Relaxed structures: amorphous Si31Zr24Al23Ti22 oxide

A learned potential made each cell by melting and quenching, and DFT then relaxed it at 0 K.

A cell of the glass, with its volume free (Al8O66Si11Ti8Zr8), relaxed in r2SCAN+rVV10:
101
Lattice="10.834 0 0 0 10.834 0 0 0 10.834" pbc="T T T"
Si 1.449 7.868 0.152
O 9.445 2.59 0.265
Si 3.981 4.512 0.34
O 5.934 7.734 0.627
O 0.645 9.109 0.734
O 3.387 0.199 0.756
Si 6.379 6.231 1.038
O 9.709 5.429 1.053
Zr 0.976 4.986 1.171
O 5.085 5.327 1.216
O 2.146 6.893 1.345
Al 0.156 10.684 1.279
O 7.379 3.752 1.612
O 2.941 4.204 1.63
O 7.12 0.793 2.099
O 9.534 10.607 2.208
O 1.267 0.725 2.427
O 7.322 6.227 2.352
Al 2.909 10.723 2.371
O 5.027 2.852 2.649
O 0.152 3.804 2.603
Ti 8.889 4.772 2.639
O 7.49 8.904 2.562
O 2.62 9.032 2.674
Si 8.027 10.419 2.744
Ti 6.85 2.408 2.851
Si 2.436 7.481 2.873
Al 0.67 2.23 3.304
O 4.178 0.157 3.533
O 3.561 6.515 3.531
O 1.007 7.038 3.525
O 8.522 3.233 3.608
Ti 3.978 3.816 3.61
Ti 7.884 7.488 3.7
O 9.089 5.945 3.922
O 9.59 8.404 4.056
O 2.183 2.63 4.15
O 10.322 1.585 4.405
O 7.974 10.675 4.38
O 6.601 2.079 4.641
O 5.174 4.809 4.599
Si 0.084 7.704 4.677
O 6.468 7.394 4.83
Si 4.117 10.272 4.949
Ti 4.674 6.931 5.02
O 3.858 8.681 5.072
Zr 10.01 10.526 5.222
O 4.238 2.665 5.275
O 0.823 9.078 5.257
Ti 9.022 2.891 5.425
Si 2.782 2.027 5.59
O 2.884 0.335 5.727
Al 6.939 0.654 5.672
O 10.811 6.617 5.852
O 5.425 10.524 5.894
Ti 5.931 3.52 6.034
O 7.64 4.005 6.098
O 10.383 3.636 6.168
O 8.592 1.275 6.383
O 9.049 9.203 6.373
O 4.081 6.399 6.596
O 0.318 0.282 6.782
O 2.119 2.652 6.874
O 6.318 1.855 7.073
Zr 1.774 9.59 7.141
Si 0.388 6.531 7.409
Al 0.707 3.467 7.457
O 1.688 7.532 7.583
O 5.098 3.938 7.659
O 7.105 10.346 7.693
O 3.79 9.197 7.781
Al 5.339 10.188 7.762
O 0.962 5.126 7.918
Al 7.817 1.125 8.068
O 9.876 7.074 8.197
Zr 8.996 9.187 8.251
Zr 3.547 6.832 8.496
O 4.553 0.82 8.572
O 0.147 9.411 8.584
O 2.007 0.153 8.693
Al 0.179 0.434 8.658
O 0.075 2.328 8.692
Ti 5.269 2.506 8.739
O 9.192 0.344 8.865
O 5.447 7.153 8.924
O 9.11 4.574 9.253
O 7.074 2.171 9.354
O 5.549 9.615 9.635
O 7.855 8.087 9.673
Zr 3.482 10.315 9.845
Si 6.212 8.167 9.921
O 3.3 5.449 10.02
Zr 9.239 6.331 9.999
O 2.71 8.3 10.042
Si 0.005 2.401 10.336
O 4.734 3.274 10.387
O 0.482 6.673 10.446
Zr 7.875 3.602 10.505
O 0.355 0.829 10.635
O 7.285 5.663 10.634
O 1.049 3.563 10.691

A cell of the glass, with its volume free (Al8O66Si11Ti7Zr9), relaxed in r2SCAN+rVV10:
101
Lattice="11.0428 0 0 0 11.0428 0 0 0 11.0428" pbc="T T T"
O 6.919 5.902 0.189
O 1.733 7.636 0.152
O 7.549 0.84 0.412
Ti 0.575 1.365 0.466
Si 5.94 1.168 0.675
Zr 5.533 4.756 0.967
Si 10.854 4.889 1.138
O 10.102 9.274 1.111
Zr 8.514 2.619 1.255
O 9.535 5.773 1.316
O 10.448 3.325 1.393
O 6.03 2.598 1.452
O 4.108 6.281 1.537
Al 2.944 7.663 1.473
O 5.295 0.126 1.687
O 3.32 9.345 1.66
O 0.658 0.84 2.173
O 7.392 4.362 2.327
O 0.869 5.352 2.284
Si 4.569 9.96 2.44
Al 8.465 5.729 2.649
O 5.602 8.736 2.591
Ti 9.359 8.921 2.688
O 7.904 10.099 2.693
O 7.886 7.402 2.836
O 4.844 4.268 2.994
O 2.36 7.171 3.115
O 10.68 7.649 3.125
O 7.9 1.95 3.205
Si 0.826 6.602 3.347
O 2.805 1.7 3.426
Al 6.404 3.17 3.362
Ti 4.024 5.791 3.504
Si 1.3 1.106 3.625
Si 6.486 7.862 3.569
O 4.272 10.6 3.912
Ti 8.263 0.28 3.998
O 5.576 6.582 3.984
O 9.882 10.172 4.01
Si 4.001 1.088 4.347
O 9.039 5.226 4.255
O 5.275 2.111 4.379
O 0.304 2.039 4.495
O 1.401 10.741 4.468
O 0.647 6.061 4.852
O 6.906 8.541 4.954
O 6.811 3.876 5.1
O 3.137 5.457 5.096
O 7.009 0.063 5.188
Ti 10.951 10.55 5.532
Ti 8.228 4.89 5.749
O 9.394 0.8 5.876
O 3.557 1.179 5.892
Si 1.709 5.412 5.884
Al 5.569 2.906 6.032
O 1.245 3.935 6.302
O 11.035 8.972 6.3
Zr 10.94 2.482 6.412
O 7.73 6.52 6.425
Si 7.034 7.985 6.46
O 0.755 0.649 6.906
O 9.267 3.731 6.864
O 4.582 3.945 6.966
Zr 7.676 0.477 7.054
O 6.408 1.876 7.128
O 1.57 6.44 7.19
O 5.57 7.971 7.184
O 7.983 9.131 7.177
Al 1.068 8.143 7.34
Zr 2.778 0.283 7.425
O 2.483 9.164 7.677
O 4.604 10.533 7.905
Ti 4.256 8.5 8.343
O 8.784 1.546 8.549
O 2.671 1.837 8.588
O 0.241 2.948 8.631
Zr 4.535 4.933 8.621
O 6.338 5.702 8.709
Al 8.239 9.127 8.918
O 2.398 4.456 9.012
O 3.551 6.82 8.991
O 0.38 7.876 8.965
Zr 9.304 3.512 9.064
O 7.211 10.617 9.109
O 8.859 5.419 9.184
Si 1.77 2.98 9.274
Al 5.447 10.687 9.419
Zr 1.587 6.302 9.576
O 9.592 10.016 9.593
Si 7.51 6.169 9.735
O 7.835 7.733 9.708
O 4.926 9.059 9.882
Al 8.643 0.499 10.015
O 5.171 1.064 10.328
O 4.717 4.092 10.407
O 8.031 3.385 10.589
Zr 0.236 9.193 10.605
O 1.127 10.914 10.571
O 0.383 5.125 10.673
O 1.671 2.643 10.861
O 9.866 1.411 10.967

A cell of the glass, with its volume free (Al8O66Si11Ti8Zr8), relaxed in r2SCAN+rVV10:
101
Lattice="10.7523 0 0 0 10.7523 0 0 0 10.7523" pbc="T T T"
Si 0.176 9.816 0.18
Al 9.793 4.185 0.386
O 8.308 3.247 0.523
O 7.06 9.331 0.454
O 1.184 6.006 0.608
O 0.336 3.129 0.721
O 1.744 10.069 0.686
Zr 5.459 0.063 0.839
O 6.334 1.98 0.918
O 9.657 10.153 1.025
Si 4.927 5.767 1.202
O 6.507 5.522 1.466
O 4.6 7.324 1.571
O 9.639 5.269 1.777
Si 7.578 2.57 1.854
O 2.53 2.418 2.019
O 3.857 0.347 2.118
O 4.005 4.773 2.09
Si 0.968 2.796 2.158
Al 0.54 5.745 2.224
Zr 8.165 9.518 2.307
Al 2.556 9.9 2.274
O 8.279 1.28 2.529
O 9.354 7.765 2.593
Zr 7.967 6.033 2.729
O 6.197 10.293 2.659
O 7.006 7.848 2.908
O 0.179 1.74 3.031
O 1.129 4.243 3.019
O 7.483 3.633 3.107
O 1.099 9.544 3.077
O 5.175 2.579 3.247
Ti 3.571 3.358 3.154
Ti 5.164 7.975 3.206
O 3.664 9.07 3.387
Al 9.526 1.143 3.815
O 0.771 6.569 3.774
O 9.262 10.139 3.963
Zr 4.698 0.187 4.052
O 5.085 6.438 4.111
Zr 10.623 8.518 4.076
Al 6.395 3.055 4.438
O 3.384 1.749 4.634
O 8.291 5.611 4.67
O 3.158 4.467 4.756
O 5.661 9.238 4.847
O 6.454 1.313 4.945
Ti 1.455 5.166 4.944
O 9.335 2.016 5.359
O 1.049 1.403 5.785
O 5.877 4.08 5.806
Zr 4.367 5.887 5.841
O 9.257 7.755 5.779
O 3.054 10.341 5.778
Si 2.624 1.151 5.938
O 0.393 3.999 5.86
O 0.682 9.029 5.876
Si 8.246 6.494 5.996
O 2.257 6.399 6.052
Si 10.653 2.466 6.209
O 6.715 6.955 6.321
Ti 6.046 8.698 6.509
Ti 6.932 0.641 6.571
O 4.25 7.833 6.571
O 7.664 9.713 6.604
Zr 2.347 8.534 6.891
O 5.351 10.639 7.093
Ti 9.931 8.836 7.24
O 3.124 1.972 7.261
O 8.791 5.806 7.368
O 10.029 10.654 7.363
O 7.091 2.195 7.493
Al 6.017 3.809 7.568
O 4.731 5.247 7.816
O 10.547 2.332 7.862
O 0.563 7.873 8.049
O 2.964 9.79 8.38
Si 10.145 0.921 8.598
O 5.899 8.628 8.565
Si 3.482 2.54 8.743
O 5.09 2.87 8.795
O 7.33 4.237 8.806
O 8.867 8.764 8.789
Al 4.84 10.069 8.767
Si 8.378 5.487 8.897
O 2.782 3.993 9.01
O 2.568 6.583 8.998
Si 3.665 5.366 9.097
O 8.817 1.187 9.454
O 0.479 0.129 9.626
O 6.038 0.472 9.564
Zr 7.118 2.183 9.645
Ti 7.362 8.411 9.647
O 9.825 5.213 9.671
O 3.085 1.471 9.846
O 7.617 6.617 9.762
Ti 0.834 6.73 9.762
Al 2.55 10.59 9.927
O 4.587 5.499 10.393
O 0.238 8.251 10.529
O 4.14 9.834 10.457

A cell of the glass, with its volume free (Al8O64Si10Ti8Zr8), relaxed in r2SCAN+rVV10:
98
Lattice="10.6818 0 0 0 10.6818 0 0 0 10.6818" pbc="T T T"
Zr 4.208 9.502 0
O 2.853 6.078 0.275
O 10.193 7.715 0.386
O 2.104 9.049 0.42
O 10.413 10.319 0.395
Ti 1.331 7.386 0.462
O 7.501 6.213 0.665
O 5.311 1.854 0.804
O 3.016 3.108 0.808
O 10.5 3.739 0.775
O 8.009 9.004 0.825
Si 6.409 5.075 1.012
Ti 7.075 1.76 1.078
Si 9.614 9.069 1.087
O 7.137 3.702 1.592
O 5.3 5.639 2.045
O 4.471 9.678 2.051
O 1.446 6.909 2.2
O 8.732 1.995 2.31
Al 10.281 2.914 2.253
O 6.982 0.369 2.388
Si 2.573 2.727 2.372
Zr 3.113 5.862 2.355
O 1.092 2.166 2.571
O 9.742 9.021 2.748
O 3.57 1.506 2.774
Al 7.841 3.434 3.229
O 2.805 4.1 3.182
Ti 5.928 9.705 3.18
O 6.719 8.069 3.346
O 1.572 9.809 3.326
O 9.502 4.012 3.478
Ti 3.123 0.019 3.684
Al 8.248 0.811 3.773
O 3.91 6.907 3.857
Si 0.073 9.74 3.906
O 6.752 4.566 4
Zr 5.76 6.337 4.103
O 9.908 0.409 4.16
O 9.115 6.445 4.224
O 7.479 2.236 4.523
O 4.739 10.16 4.554
O 7.284 10.251 4.743
Si 9.647 5.038 4.78
Zr 8.46 8.208 4.778
O 2.411 0.943 5.07
O 0.507 5.025 5.145
O 10.527 8.737 5.191
O 4.972 5.078 5.682
O 6.966 6.981 5.685
O 5.059 2.071 5.797
Zr 6.379 3.564 5.777
O 8.543 4.484 5.953
Ti 5.912 0.331 6.125
O 2.503 8.575 6.33
Ti 3.08 1.66 6.544
O 2.835 3.431 6.532
Al 1.34 4.34 6.496
O 8.41 8.653 6.748
Al 3.945 5.834 6.87
O 0.158 3.137 6.988
O 2.173 5.888 7.029
O 5.897 9.384 6.992
O 4.188 0.246 7.08
Zr 0.904 7.67 7.238
Al 6.68 7.839 7.193
O 9.66 0.745 7.326
O 10.041 6.38 7.272
O 4.8 7.32 7.297
Ti 3.912 9.053 7.293
O 6.863 1.06 7.556
Si 0.153 1.741 7.738
O 1.65 1.004 7.783
O 6.419 4.1 7.838
Al 9.228 9.809 7.775
Zr 8.535 5.325 7.852
O 0.156 9.27 8.365
O 4.025 5.113 8.527
O 7.394 6.936 8.59
Si 5.209 4.069 8.934
O 3.099 9.286 8.897
Si 6.963 0.361 9.041
O 7.949 9.748 9.002
O 4.418 2.655 9.166
O 9.311 4.208 9.215
O 1.45 7.058 9.152
O 1.312 4.259 9.271
Al 2.423 5.575 9.286
O 0.071 1.964 9.418
Zr 1.262 10.447 9.739
O 5.558 10.582 9.683
Si 10.667 3.58 9.885
O 7.626 1.445 10.107
O 5.751 4.547 10.343
Ti 7.268 7.754 10.378
O 3.045 0.729 10.475
O 5.529 7.978 10.499
Si 3.94 2.077 10.63

A cell of the glass, with its volume free (Al8O66Si11Ti7Zr9), relaxed in r2SCAN+rVV10:
101
Lattice="10.8778 0 0 0 10.8778 0 0 0 10.8778" pbc="T T T"
O 10.056 0.553 0.03
O 2.53 0.046 0.097
O 1.194 2.405 0.072
O 9.476 3.285 0.159
Al 0.693 10.449 0.285
O 7.674 1.148 0.363
Si 0.216 7.253 0.576
O 5.609 6.358 0.727
O 6.941 3.564 0.811
Zr 7.74 6.9 0.785
O 0.351 8.813 0.846
O 5.356 0.075 0.977
Ti 5.614 2.059 1.298
O 3.839 2.319 1.265
O 4.172 8.449 1.278
Al 3.722 10.188 1.274
Si 8.468 3.577 1.427
O 8.172 9.943 1.414
Ti 9.192 0.614 1.757
O 0.421 6.256 1.824
O 0.311 0.262 2.018
O 8.67 5.076 1.995
Si 5.101 7.316 1.968
O 8.979 7.549 2.299
O 6.591 7.813 2.365
O 8.786 2.402 2.495
O 2.855 10.652 2.691
Al 9.87 6.137 2.83
O 5.916 2.365 3.017
Si 1.47 0.432 3.167
O 4.542 6.584 3.3
Zr 7.909 9.125 3.329
O 8.84 0.144 3.604
O 1.438 1.99 3.588
O 6.035 9.804 3.915
O 3.511 3.383 4.326
O 0.969 10.47 4.468
O 9.826 5.733 4.551
O 9.075 8.383 4.726
Si 2.025 2.953 4.764
O 1.137 4.33 4.81
Zr 5.26 2.787 4.932
Si 4.815 6.572 4.893
Zr 8.484 1.718 4.97
Si 5.507 10.682 5.146
O 4.106 0.638 5.196
O 6.541 1.067 5.238
O 9.808 3.128 5.316
O 6.173 7.38 5.4
Si 10.551 4.523 5.462
O 5.148 5.088 5.468
O 0.925 7.41 5.544
O 3.52 7.298 5.569
O 7.133 3.513 5.727
Zr 1.305 9.499 6.051
O 2.038 2.213 6.199
Zr 9.636 7.271 6.191
Si 2.206 6.817 6.403
O 8.861 0.685 6.529
O 5.556 9.742 6.494
Ti 6.634 4.976 6.725
Al 3.302 1.211 6.837
Si 6.327 8.338 6.76
O 10.505 5.243 6.926
O 10.462 9.364 6.946
O 4.842 2.197 6.999
O 2.42 5.371 7.016
O 7.903 8.666 6.999
O 8.146 5.958 7.161
O 2.558 10.488 7.239
Al 8.895 10.079 7.384
O 1.994 7.843 7.69
O 5.724 7.444 7.938
O 5.982 4.437 8.25
O 10.137 7.407 8.302
Ti 5.63 1.794 8.636
O 3.474 1.176 8.852
O 10.29 2.208 8.904
Zr 9.412 5.67 8.898
Al 0.722 8.239 8.875
O 7.43 2.511 8.993
Zr 2.191 5.388 9.005
Al 2.729 10.406 9.111
O 8.545 10.5 9.053
O 6.051 0.153 9.214
O 1.001 9.878 9.38
O 2.812 3.631 9.461
O 3.902 9.198 9.507
Ti 8.839 1.307 9.601
O 0.216 4.598 9.586
O 3.795 6.135 9.692
Zr 4.967 7.656 9.802
Al 6.627 3.958 9.887
O 7.699 5.415 10.009
O 1.2 7.018 10.122
O 5.202 2.74 10.166
Si 10.862 3.081 10.155
Ti 3.011 2.197 10.484
O 6.866 8.481 10.522
O 9.627 6.844 10.726
Ti 6.837 10.349 10.78

A cell of the glass, with its volume free (Al8O66Si11Ti8Zr8), relaxed in r2SCAN+rVV10:
101
Lattice="10.9 0 0 0 10.9 0 0 0 10.9" pbc="T T T"
O 3.782 0.303 0.102
Ti 2.047 7.891 0.352
O 3.008 3.277 0.694
O 0.478 7.055 0.891
O 6.236 9.335 0.873
Ti 4.502 9.619 0.904
O 9.048 9.076 1.023
O 0.107 0.913 1.214
Si 7.493 1.371 1.326
O 5.955 1.844 1.367
Ti 9.655 7.058 1.45
Zr 3.972 1.776 1.6
O 3.222 8.404 1.715
O 8.491 2.555 1.813
Al 7.539 9.054 2.013
O 7.644 7.243 2.154
O 7.802 0.117 2.419
O 9.501 5.437 2.383
O 4.282 10.664 2.5
Ti 0.606 0.864 2.967
O 2.28 1.603 3.094
O 1.519 10.09 3.094
O 5.864 5.328 3.175
O 10.333 7.777 3.162
O 4.274 3.059 3.283
Zr 9.155 3.609 3.304
O 5.285 8.027 3.353
Ti 6.61 6.93 3.646
Zr 3.536 9.209 3.748
O 7.796 9.091 3.845
O 10.554 2.135 3.916
Si 5.414 3.996 3.928
O 10.099 10.47 3.922
Si 8.469 10.555 3.885
O 6.83 3.094 4.031
Ti 0.519 8.905 4.066
O 0.111 4.493 4.229
O 2.025 7.937 4.235
Zr 10.197 6.246 4.617
O 5.335 1.106 4.784
O 7.98 0.784 4.907
Zr 3.429 1.774 4.914
O 8.221 5.924 4.862
Si 6.744 1.794 5.09
O 8.863 3.369 5.355
O 4.828 4.232 5.421
O 2.834 10.773 5.365
O 4.642 9.195 5.537
O 5.76 6.767 5.831
O 10.778 7.964 5.768
O 1.905 2.716 6.011
Zr 10.803 3.289 5.967
Si 5.649 8.282 6.439
O 10.324 5.279 6.477
O 6.718 2.347 6.612
Zr 8.216 4.827 6.695
Al 5.063 5.365 6.723
O 7.133 8.792 6.722
Al 3.396 9.693 6.842
O 4.141 1.946 7.018
O 2.181 8.433 7.038
Si 0.614 8.354 7.197
O 8.69 0.329 7.513
O 0.202 1.529 7.479
O 0.032 9.83 7.473
Si 5.637 1.679 7.681
O 6.439 4.792 7.722
O 5.897 0.105 7.788
O 9.288 3.431 7.834
O 4.697 8.49 7.769
Al 7.383 10.14 7.791
Si 10.199 0.258 7.944
O 3.957 5.945 7.909
Zr 2.293 1.901 7.953
O 8.588 6.489 8.11
O 2.955 10.795 8.172
O 0.191 7.393 8.447
O 2.558 3.588 8.874
O 5.767 2.426 9.069
Si 9.961 6.448 9.066
Ti 4.336 7.198 9.16
O 7.967 9.238 9.241
Si 9.448 3.718 9.438
Al 6.346 4.023 9.383
Al 7.674 7.5 9.352
O 10.484 5.001 9.492
O 6.058 7.043 9.604
O 10.172 0.087 9.663
O 1.599 1.117 9.871
Al 2.643 10.404 9.863
O 7.986 4.071 9.996
O 3.733 8.837 10.146
O 10.298 2.612 10.235
Ti 3.259 4.492 10.29
O 5.007 4.677 10.283
O 2.874 6.408 10.352
O 9.097 7.007 10.382
Si 0.144 1.237 10.546
O 1.357 9.367 10.529
Al 8.774 10.13 10.542
O 7.941 0.704 10.849
